Relaxed structures: Cmce Ga(111) on R-3c AlF3(11-20)

4 cells of Ga(111) on 3 of AlF3(11-20), with [1-10] along [1-102]; the film is strained by +1.2% and −1.3% in the plane and +0.3% along its normal. The learned potential PET-MAD placed the film on the substrate, for up to three pairs of terminations. DFT then relaxed up to 6 Å on each side of the interface, with the rest of the substrate held and the rest of the film rigid, and the same atoms of each slab alone.

The interface (Al48F144Ga64), relaxed in r2SCAN+rVV10:
256
Lattice="5.3924 6.9142 0 -9.5984 6.9142 0 0 0 44.8" pbc="T T F"
F -1.768 2.94 6.892
F -6.369 9.854 6.892
F -1.372 9.854 6.892
F -7.986 7.416 7.07
F -2.989 7.416 7.07
F 2.008 7.416 7.07
F -7.168 5.192 7.931
F -2.171 5.192 7.931
F 2.826 5.192 7.931
Al -2.268 3.441 8.371
Al -7.149 6.933 8.407
Al -2.152 6.933 8.407
Al 2.845 6.932 8.407
Al -6.869 10.355 8.371
Al -1.872 10.355 8.371
F -2.352 1.727 9.013
F -6.953 8.642 9.013
F -1.956 8.642 9.013
F -3.816 3.756 9.19
F 1.181 3.756 9.19
F -5.569 6.61 9.192
F -0.572 6.61 9.192
F 4.425 6.61 9.192
F -3.421 10.67 9.19
F -1.231 3.814 9.749
F -5.833 10.729 9.749
F -0.836 10.729 9.749
F -8.137 6.534 9.812
F -3.14 6.534 9.812
F 1.857 6.534 9.812
F 0.115 1.722 10.252
F -4.487 8.636 10.252
F 0.51 8.636 10.252
Al -4.775 3.446 10.712
Al 0.222 3.445 10.712
Al -4.624 6.916 10.721
Al 0.373 6.916 10.721
Al 5.37 6.916 10.721
Al -4.38 10.36 10.712
F -4.708 5.179 11.186
F 0.289 5.179 11.186
F -4.312 12.094 11.186
F -3.289 3.12 11.654
F 1.708 3.12 11.654
F -6.114 7.253 11.653
F -1.117 7.252 11.653
F 3.88 7.252 11.653
F -2.893 10.034 11.654
F -0.806 3.11 12.162
F -8.607 7.254 12.182
F -3.61 7.254 12.182
F 1.387 7.254 12.182
F -5.407 10.025 12.162
F -0.41 10.025 12.162
F -7.199 5.186 12.638
F -2.202 5.186 12.638
F 2.795 5.186 12.638
Al -2.301 3.457 13.123
Al 2.696 3.457 13.123
Al -7.1 6.914 13.123
Al -2.103 6.914 13.123
Al 2.894 6.914 13.123
Al -1.905 10.371 13.123
F -2.4 1.729 13.607
F -7.001 8.643 13.607
F -2.004 8.643 13.607
F -3.782 3.806 14.079
F 1.214 3.806 14.079
F -5.618 6.565 14.079
F -0.621 6.565 14.079
F 4.376 6.565 14.079
F -3.387 10.721 14.079
F -1.284 3.806 14.564
F -8.117 6.565 14.564
F -3.12 6.565 14.564
F 1.877 6.565 14.564
F -5.886 10.721 14.564
F -0.889 10.721 14.564
F 0.099 1.729 15.036
F -4.503 8.643 15.036
F 0.494 8.643 15.036
Al 0 0 15.521
Al -4.799 3.457 15.521
Al 0.198 3.457 15.521
Al -4.601 6.914 15.521
Al 0.395 6.914 15.521
Al -4.404 10.371 15.521
F -4.7 5.186 16.005
F 0.297 5.186 16.005
F -4.305 12.1 16.005
F -3.317 3.108 16.477
F 1.679 3.108 16.477
F -6.083 7.263 16.477
F -1.086 7.263 16.477
F 3.911 7.263 16.477
F -2.922 10.022 16.477
F -0.819 3.108 16.962
F -8.582 7.263 16.962
F -3.585 7.263 16.962
F 1.412 7.263 16.962
F -5.42 10.022 16.962
F -0.424 10.022 16.962
F -7.199 5.186 17.434
F -2.202 5.186 17.434
F 2.795 5.186 17.434
Al -2.301 3.457 17.918
Al 2.696 3.457 17.918
Al -7.1 6.914 17.918
Al -2.103 6.914 17.918
Al 2.894 6.914 17.918
Al -1.905 10.371 17.918
F -2.4 1.729 18.403
F -7.001 8.643 18.403
F -2.004 8.643 18.403
F -3.782 3.806 18.875
F 1.214 3.806 18.875
F -5.618 6.565 18.875
F -0.621 6.565 18.875
F 4.376 6.565 18.875
F -3.387 10.721 18.875
F -1.284 3.806 19.359
F -8.117 6.565 19.359
F -3.12 6.565 19.359
F 1.877 6.565 19.359
F -5.886 10.721 19.359
F -0.889 10.721 19.359
F 0.099 1.728 19.831
F -4.503 8.643 19.831
F 0.494 8.643 19.831
Al 0 0 20.316
Al -4.799 3.457 20.316
Al 0.198 3.457 20.316
Al -4.601 6.914 20.316
Al 0.395 6.914 20.316
Al -4.404 10.371 20.316
F -4.708 5.186 20.804
F 0.299 5.181 20.798
F -4.298 12.097 20.796
F 1.702 3.081 21.232
F -6.104 7.272 21.25
F -3.294 3.133 21.255
F 3.887 7.246 21.27
F -1.09 7.251 21.274
F -2.908 10.04 21.278
F -0.795 3.102 21.78
F -3.57 7.215 21.783
F -8.612 7.261 21.78
F 1.377 7.27 21.757
F -5.396 10.036 21.782
F -0.392 10.025 21.781
F 2.78 5.174 22.197
F -7.195 5.187 22.251
F -2.161 5.175 22.296
Al -2.288 3.434 22.719
Al 2.693 3.455 22.681
Al -7.123 6.928 22.697
Al 2.811 6.899 22.73
Al -1.862 10.366 22.728
Al -2.05 6.913 22.767
F -7.011 8.65 23.175
F 2.953 8.626 23.172
F -1.991 8.655 23.191
F -3.783 3.81 23.634
F 1.21 3.852 23.578
F 4.305 6.489 23.62
F -5.648 6.552 23.609
F -0.594 6.613 23.719
F -3.326 10.775 23.673
F -1.345 3.681 24.24
F -8.071 6.607 24.232
F -3.103 6.606 24.219
F 1.843 6.581 24.199
F -5.97 10.689 24.217
F -0.888 10.689 24.242
F 0.091 1.697 24.288
F -4.477 8.68 24.336
F 0.454 8.68 24.816
Al 0.255 3.386 24.968
Al 5.332 6.932 24.955
Al -4.648 6.979 24.978
Al -4.414 10.382 24.984
Al -4.704 3.508 25.099
Al 0.338 6.882 25.346
F -4.77 5.265 25.525
F -4.327 12.118 25.481
F 0.197 5.045 25.565
F -1.178 7.196 26.129
F 1.228 2.803 26.187
F -3.584 3.243 26.327
F -5.512 7.548 26.285
F 4.552 7.517 26.296
F -3.848 9.825 26.439
Ga 1.644 6.91 27.63
Ga -1.924 11.981 28.178
Ga -0.985 7.433 28.539
Ga 2.827 4.782 28.633
Ga -4.596 8.546 28.652
Ga -4.411 12.576 28.664
Ga -3.661 3.95 28.752
Ga -3.331 6.384 28.844
Ga -0.673 9.866 28.756
Ga 0.124 1.16 28.948
Ga -1.092 3.379 28.857
Ga -7.165 9.251 28.885
Ga 0.316 5.333 29.314
Ga 2.684 8.378 29.354
Ga -6.179 6.8 29.494
Ga -3.325 10.371 29.591
Ga -1.755 6.489 31.013
Ga -5.236 11.68 31.016
Ga 0.914 9.88 31.058
Ga -7.936 8.196 31.196
Ga -4.34 6.965 31.446
Ga -0.939 1.823 31.465
Ga 1.827 5.272 31.467
Ga -1.592 10.446 31.496
Ga -0.609 4.272 31.733
Ga -6.793 5.936 31.91
Ga 2.041 7.68 31.865
Ga -4.106 9.386 31.909
Ga -3.266 4.685 32.403
Ga -0.601 8.153 32.432
Ga -6.719 9.937 32.444
Ga -4.07 13.328 32.443
Ga 1.113 4.525 33.936
Ga -5.034 6.253 33.936
Ga 3.809 7.982 33.936
Ga -2.338 9.71 33.936
Ga -1.516 5.11 34.354
Ga -7.663 6.839 34.354
Ga 1.18 8.568 34.354
Ga -4.967 10.296 34.354
Ga -4.001 4.034 34.978
Ga -1.305 7.491 34.978
Ga -7.452 9.22 34.978
Ga -4.756 12.677 34.978
Ga -0.425 2.821 35.244
Ga 2.271 6.278 35.244
Ga -3.876 8.006 35.244
Ga -1.18 11.463 35.244
Ga -2.12 4.273 36.779
Ga -8.267 6.002 36.779
Ga 0.576 7.73 36.779
Ga -5.571 9.459 36.779
Ga 1.051 3.036 37.6
Ga -5.097 4.765 37.6
Ga 3.747 6.493 37.6
Ga -2.401 8.222 37.6
Ga -1.217 1.988 37.703
Ga 1.479 5.445 37.703
Ga -4.668 7.174 37.703
Ga -1.972 10.631 37.703
Ga -3.74 2.698 37.89
Ga -1.044 6.155 37.89
Ga -7.191 7.883 37.89
Ga -4.495 11.34 37.89

The strained slab of Cmce Ga(111) alone (Ga64), relaxed in r2SCAN+rVV10:
64
Lattice="5.3924 6.9142 0 -9.5984 6.9142 0 0 0 24" pbc="T T F"
Ga 1.435 6.702 7.293
Ga -4.733 8.425 7.577
Ga -1.995 11.854 7.569
Ga -1.052 7.282 7.695
Ga -1.22 3.269 7.78
Ga 2.729 4.58 7.804
Ga -3.379 6.307 7.819
Ga -7.26 9.066 7.813
Ga -4.543 12.484 7.766
Ga 0.04 1.078 7.881
Ga -3.801 3.892 7.946
Ga -0.73 9.704 7.937
Ga 2.622 8.403 8.598
Ga 0.083 5.09 8.699
Ga -6.216 6.755 8.671
Ga -3.502 10.196 8.68
Ga -1.818 6.476 10.133
Ga -8.005 8.195 10.204
Ga -5.31 11.654 10.17
Ga 0.812 9.9 10.27
Ga -0.972 1.773 10.589
Ga -4.401 6.957 10.576
Ga -1.738 10.431 10.631
Ga 1.758 5.264 10.668
Ga -0.72 4.185 11.052
Ga -6.873 5.923 11.09
Ga 1.972 7.672 11.07
Ga -4.213 9.355 11.091
Ga -3.343 4.707 11.569
Ga -0.698 8.131 11.601
Ga -6.825 9.889 11.582
Ga -4.123 13.327 11.579
Ga 1.029 4.481 13.105
Ga -5.118 6.209 13.105
Ga 3.725 7.938 13.105
Ga -2.422 9.666 13.105
Ga -1.6 5.066 13.524
Ga -7.747 6.795 13.524
Ga 1.096 8.523 13.524
Ga -5.051 10.252 13.524
Ga -4.085 3.99 14.148
Ga -1.389 7.447 14.148
Ga -7.536 9.175 14.148
Ga -4.84 12.633 14.148
Ga -0.509 2.776 14.414
Ga 2.187 6.233 14.414
Ga -3.96 7.962 14.414
Ga -1.264 11.419 14.414
Ga -2.204 4.229 15.948
Ga 0.492 7.686 15.948
Ga -5.656 9.414 15.948
Ga -2.959 12.871 15.948
Ga 0.966 2.992 16.769
Ga -5.181 4.721 16.769
Ga 3.662 6.449 16.769
Ga -2.485 8.178 16.769
Ga -1.302 1.944 16.873
Ga 1.395 5.401 16.873
Ga -4.753 7.13 16.873
Ga -2.056 10.587 16.873
Ga -1.129 6.11 17.06
Ga -7.276 7.839 17.06
Ga 1.568 9.568 17.06
Ga -4.58 11.296 17.06
